Relaxed surfaces of Nb4O5 (P42/nmc)

Miller indices refer to the conventional cell with roughly a = 6.7 Å, c = 4.8 Å. A slab's termination, or an adsorbate's site, needn't be the most stable one. Unless it was free, the lattice is the bulk crystal's, which may come from another functional.

A (201) slab (48 Nb and 60 O atoms), relaxed in RPBE:
108
Lattice="13.468 0 0 6.734 11.8189 0 0 0 22.0954" pbc="T T F"
O 1.596 1.007 7.343
O 5.138 1.007 7.343
O 8.33 1.007 7.343
O 11.872 1.007 7.343
O 6.734 4.1 7.655
O 13.468 4.1 7.655
O 5.28 6.766 7.697
O 8.188 6.766 7.697
O 12.014 6.766 7.697
O 14.922 6.766 7.697
Nb 3.367 1.895 7.982
Nb 10.101 1.895 7.982
Nb 4.815 4.842 8.229
Nb 8.653 4.842 8.229
Nb 11.549 4.842 8.229
Nb 15.387 4.842 8.229
Nb 10.101 7.466 8.376
Nb 16.835 7.466 8.376
Nb 6.734 8.177 8.352
Nb 13.468 8.177 8.352
Nb 6.734 1.991 8.524
Nb 13.468 1.991 8.524
Nb 8.032 11.111 8.484
Nb 12.17 11.111 8.484
Nb 14.766 11.111 8.484
Nb 18.904 11.111 8.484
O 8.648 9.07 8.658
O 11.554 9.07 8.658
O 15.382 9.07 8.658
O 18.288 9.07 8.658
O 3.367 0.266 9.114
O 10.101 0.266 9.114
O 1.929 2.84 9.164
O 4.805 2.84 9.164
O 8.663 2.84 9.164
O 11.539 2.84 9.164
O 5.262 5.145 10.185
O 8.206 5.145 10.185
O 11.996 5.145 10.185
O 14.94 5.145 10.185
O 6.734 7.96 10.215
O 13.468 7.96 10.215
Nb 10.101 6.079 10.582
Nb 16.835 6.079 10.582
O 8.219 10.787 10.578
O 11.983 10.787 10.578
O 14.953 10.787 10.578
O 18.717 10.787 10.578
Nb 6.734 0.452 10.828
Nb 13.468 0.452 10.828
Nb 8.801 8.845 10.948
Nb 11.402 8.845 10.948
Nb 15.535 8.845 10.948
Nb 18.136 8.845 10.948
Nb 5.433 3.205 11.147
Nb 8.035 3.205 11.147
Nb 12.168 3.205 11.147
Nb 14.769 3.205 11.147
Nb 10.101 11.598 11.268
Nb 16.835 11.598 11.268
O 1.882 1.263 11.517
O 4.852 1.263 11.517
O 8.616 1.263 11.517
O 11.586 1.263 11.517
Nb 6.734 5.971 11.514
Nb 13.468 5.971 11.514
O 3.367 4.09 11.88
O 10.101 4.09 11.88
O 4.839 6.906 11.91
O 8.629 6.906 11.91
O 11.573 6.906 11.91
O 15.363 6.906 11.91
O 5.296 9.211 12.932
O 8.172 9.211 12.932
O 12.03 9.211 12.932
O 14.906 9.211 12.932
O 6.734 11.784 12.981
O 13.468 11.784 12.981
O 5.281 2.98 13.438
O 8.187 2.98 13.438
O 12.015 2.98 13.438
O 14.921 2.98 13.438
Nb 2.069 0.939 13.611
Nb 4.665 0.939 13.611
Nb 8.803 0.939 13.611
Nb 11.399 0.939 13.611
Nb 10.101 10.059 13.572
Nb 16.835 10.059 13.572
Nb 3.367 3.874 13.743
Nb 10.101 3.874 13.743
Nb 6.734 4.584 13.72
Nb 13.468 4.584 13.72
Nb 5.286 7.208 13.866
Nb 8.182 7.208 13.866
Nb 12.02 7.208 13.866
Nb 14.916 7.208 13.866
Nb 6.734 10.155 14.113
Nb 13.468 10.155 14.113
O 4.821 5.285 14.398
O 8.647 5.285 14.398
O 11.555 5.285 14.398
O 15.381 5.285 14.398
O 10.101 7.95 14.44
O 16.835 7.95 14.44
O 8.505 11.044 14.752
O 11.697 11.044 14.752
O 15.239 11.044 14.752
O 18.431 11.044 14.752

A (201) slab with C added as an adsorbate (1 C, 48 Nb and 60 O atoms), relaxed in RPBE with the first 60 atoms held:
109
Lattice="13.468 0 0 6.734 11.8189 0 0 0 22.0954" pbc="T T F"
O 1.596 1.007 6.093
O 5.138 1.007 6.093
O 8.33 1.007 6.093
O 11.872 1.007 6.093
O 6.734 4.1 6.405
O 13.468 4.1 6.405
O 5.28 6.766 6.447
O 8.188 6.766 6.447
O 12.014 6.766 6.447
O 14.922 6.766 6.447
Nb 3.367 1.895 6.732
Nb 10.101 1.895 6.732
Nb 4.815 4.842 6.979
Nb 8.653 4.842 6.979
Nb 11.549 4.842 6.979
Nb 15.387 4.842 6.979
Nb 10.101 7.466 7.126
Nb 16.835 7.466 7.126
Nb 6.734 8.177 7.102
Nb 13.468 8.177 7.102
Nb 8.032 11.111 7.234
Nb 12.17 11.111 7.234
Nb 14.766 11.111 7.234
Nb 18.904 11.111 7.234
Nb 6.734 1.991 7.274
Nb 13.468 1.991 7.274
O 8.648 9.07 7.408
O 11.554 9.07 7.408
O 15.382 9.07 7.408
O 18.288 9.07 7.408
O 3.367 0.266 7.864
O 10.101 0.266 7.864
O 1.929 2.84 7.914
O 4.805 2.84 7.914
O 8.663 2.84 7.914
O 11.539 2.84 7.914
O 5.262 5.145 8.935
O 8.206 5.145 8.935
O 11.996 5.145 8.935
O 14.94 5.145 8.935
O 6.734 7.96 8.965
O 13.468 7.96 8.965
Nb 10.101 6.079 9.332
Nb 16.835 6.079 9.332
O 8.219 10.787 9.328
O 11.983 10.787 9.328
O 14.953 10.787 9.328
O 18.717 10.787 9.328
Nb 6.734 0.452 9.578
Nb 13.468 0.452 9.578
Nb 8.801 8.845 9.698
Nb 11.402 8.845 9.698
Nb 15.535 8.845 9.698
Nb 18.136 8.845 9.698
Nb 5.433 3.205 9.897
Nb 8.035 3.205 9.897
Nb 12.168 3.205 9.897
Nb 14.769 3.205 9.897
Nb 10.101 11.598 10.018
Nb 16.835 11.598 10.018
O 1.89 1.269 10.242
O 11.578 1.269 10.242
O 4.853 1.258 10.263
O 8.615 1.258 10.263
Nb 6.734 5.999 10.298
Nb 13.468 5.971 10.256
O 3.368 4.092 10.635
O 10.1 4.092 10.635
O 4.814 6.914 10.662
O 8.654 6.914 10.662
O 11.573 6.903 10.651
O 15.363 6.903 10.652
O 5.305 9.188 11.672
O 8.163 9.188 11.673
O 12.041 9.212 11.678
O 14.895 9.212 11.678
O 6.734 0.003 11.757
O 13.468 0.178 11.771
O 5.273 2.955 12.188
O 8.194 2.955 12.188
O 12.014 2.974 12.189
O 14.922 2.974 12.189
Nb 2.008 0.914 12.332
Nb 11.46 0.914 12.332
Nb 10.083 10.06 12.332
Nb 16.853 10.06 12.332
Nb 4.661 0.916 12.354
Nb 8.807 0.915 12.354
Nb 3.373 3.853 12.492
Nb 10.095 3.853 12.492
Nb 6.734 4.55 12.469
Nb 13.468 4.581 12.467
Nb 12.02 7.193 12.596
Nb 14.915 7.194 12.596
Nb 5.296 7.172 12.709
Nb 8.171 7.172 12.709
Nb 13.468 10.169 12.844
Nb 6.734 9.984 12.95
O 11.552 5.28 13.134
O 15.383 5.28 13.134
O 10.126 7.964 13.143
O 16.81 7.964 13.144
O 4.828 5.239 13.201
O 8.64 5.239 13.201
O 8.478 11.009 13.46
O 11.695 11.026 13.504
O 15.241 11.026 13.504
O 18.458 11.009 13.46
C 6.734 8.211 13.859
